Relaxed structures from a DFT study of a free-standing (101) film of 8 cation layers cut from polar orthorhombic (Pca21) HfO2; polar axis c, with 1 HF taken up on each face per 36 Å² cell

They can include metastable forms, forms that only their symmetry keeps from distorting, and reference structures, such as a clean host or a free molecule. Many lattices were held, and may come from another functional. Learned potentials proposed many of the starting structures, and made any amorphous part.

A film (2 F, 2 H, 16 Hf and 32 O atoms), relaxed in r2SCAN+rVV10:
52
Lattice="5.0147 0 0 0 7.2581 0 0 0 30.4" pbc="T T F"
F 0.43 0.632 7.014
H 4.464 2.447 7.527
O 4.556 3.019 8.298
O 2.429 5.67 8.51
Hf 1.317 0.156 8.684
O 2.159 2.125 8.704
Hf 1.199 4.072 8.943
O 0.041 5.814 9.03
O 0.203 0.938 10.213
Hf 3.612 2.16 10.177
O 2.633 0.195 10.401
O 2.512 3.982 10.458
Hf 3.673 5.674 10.461
O 5.011 3.811 10.704
O 2.697 2.097 12.049
Hf 1.325 0.34 12.118
O 4.725 6.356 12.064
O 2.316 5.612 12.276
Hf 1.363 3.717 12.38
O 0.267 1.984 12.815
O 2.361 0.292 13.877
O 0.25 4.484 13.908
Hf 3.662 5.734 13.934
O 2.653 3.679 14.082
Hf 3.711 1.853 14.167
O 4.773 0.068 14.65
O 2.617 5.686 15.673
O 4.781 2.558 15.752
Hf 1.339 3.853 15.797
O 2.38 1.787 15.917
Hf 1.304 0 16.021
O 0.256 5.455 16.529
O 2.518 3.795 17.418
Hf 3.683 1.962 17.597
O 0.287 0.68 17.652
O 2.716 7.194 17.781
Hf 3.753 5.359 17.904
O 4.841 3.523 18.293
O 2.583 2.009 19.365
Hf 1.404 0.043 19.478
O 2.264 5.267 19.52
O 4.772 5.974 19.621
Hf 1.175 3.494 19.838
O 0.238 1.495 20.283
O 2.653 0.082 21.099
O 4.771 3.761 21.174
Hf 3.539 5.37 21.297
Hf 3.621 1.97 21.383
O 2.371 3.6 21.554
O 4.406 6.045 22.873
F 4.085 1.54 23.193
H 4.384 6.861 23.386

A film (2 F, 2 H, 16 Hf and 32 O atoms), relaxed in r2SCAN+rVV10:
52
Lattice="5.0147 0 0 0 7.2581 0 0 0 30.3" pbc="T T F"
F 0.428 0.614 7
H 4.461 2.431 7.508
O 4.554 3.002 8.281
O 2.428 5.647 8.499
Hf 1.316 0.138 8.669
O 2.158 2.108 8.683
Hf 1.194 4.052 8.929
O 0.04 5.8 9.018
O 0.21 0.93 10.201
Hf 3.609 2.138 10.159
O 2.636 0.179 10.377
O 2.508 3.955 10.444
Hf 3.667 5.652 10.446
O 5.006 3.795 10.689
O 2.702 2.064 12.037
O 4.715 6.355 12.048
Hf 1.326 0.323 12.103
O 2.313 5.6 12.246
Hf 1.367 3.695 12.358
O 0.274 1.972 12.818
O 2.34 0.251 13.879
O 0.268 4.494 13.879
Hf 3.664 5.718 13.91
O 2.664 3.672 14.039
Hf 3.701 1.831 14.164
O 4.749 0.063 14.655
O 4.73 2.617 15.741
O 2.653 5.624 15.68
Hf 1.341 3.821 15.754
O 2.356 1.791 15.876
Hf 1.315 7.232 16.01
O 0.278 5.436 16.518
O 2.408 3.73 17.463
O 0.292 0.75 17.603
Hf 3.655 1.958 17.614
O 2.672 7.168 17.7
Hf 3.689 5.317 17.8
O 4.737 3.551 18.411
Hf 1.367 0.041 19.427
O 2.591 1.827 19.358
O 4.65 6.146 19.439
O 2.258 5.298 19.473
Hf 1.263 3.457 19.858
O 0.25 1.608 20.336
Hf 3.659 5.377 21.118
O 2.393 7.226 21.198
O 2.789 3.468 21.317
O 0.267 4.305 21.289
Hf 3.647 1.578 21.502
O 4.539 6.88 22.247
H 0.407 6.823 22.626
F 4.057 2.063 23.3

A film (2 F, 2 H, 16 Hf and 32 O atoms), relaxed in r2SCAN+rVV10:
52
Lattice="5.0147 0 0 0 7.2581 0 0 0 30.5" pbc="T T F"
F 4.942 0.841 7.014
H 4.533 2.558 7.326
O 2.147 5.897 7.394
O 4.574 3.285 7.976
Hf 1.386 4.289 8.222
Hf 1.291 0.254 8.302
O 2.171 2.176 8.276
O 0.191 5.808 8.916
Hf 3.623 2.334 9.774
O 2.529 4.3 9.796
O 2.61 0.102 10.007
O 0.142 0.992 9.956
Hf 3.863 5.741 10.386
O 4.856 3.828 10.686
O 2.483 2.299 11.445
Hf 1.411 0.466 11.76
O 4.933 6.318 11.983
O 2.465 5.508 12.068
Hf 1.254 3.798 12.154
O 0.283 1.934 12.667
O 2.653 0.425 13.359
Hf 3.686 5.779 13.749
O 0.162 4.351 13.827
O 2.61 3.547 13.91
Hf 3.865 1.9 14.102
O 4.825 0.02 14.613
O 2.44 5.74 15.322
Hf 1.389 3.84 15.615
O 2.466 1.621 15.813
O 4.912 2.432 15.783
Hf 1.226 7.231 16.046
O 0.243 5.347 16.511
O 2.632 3.776 17.201
Hf 3.676 1.887 17.535
O 0.233 0.543 17.728
O 2.695 7.031 17.747
Hf 3.84 5.257 17.961
O 4.827 3.397 18.363
O 2.587 1.911 19.311
O 2.313 5.099 19.522
Hf 1.438 7.171 19.478
O 4.839 5.823 19.699
Hf 1.166 3.362 19.89
O 0.298 1.361 20.35
O 2.704 7.208 21.073
O 4.792 3.623 21.257
Hf 3.545 5.214 21.337
Hf 3.644 1.827 21.396
O 2.388 3.45 21.579
O 4.28 5.877 22.979
F 4.061 1.39 23.211
H 4.247 6.695 23.486
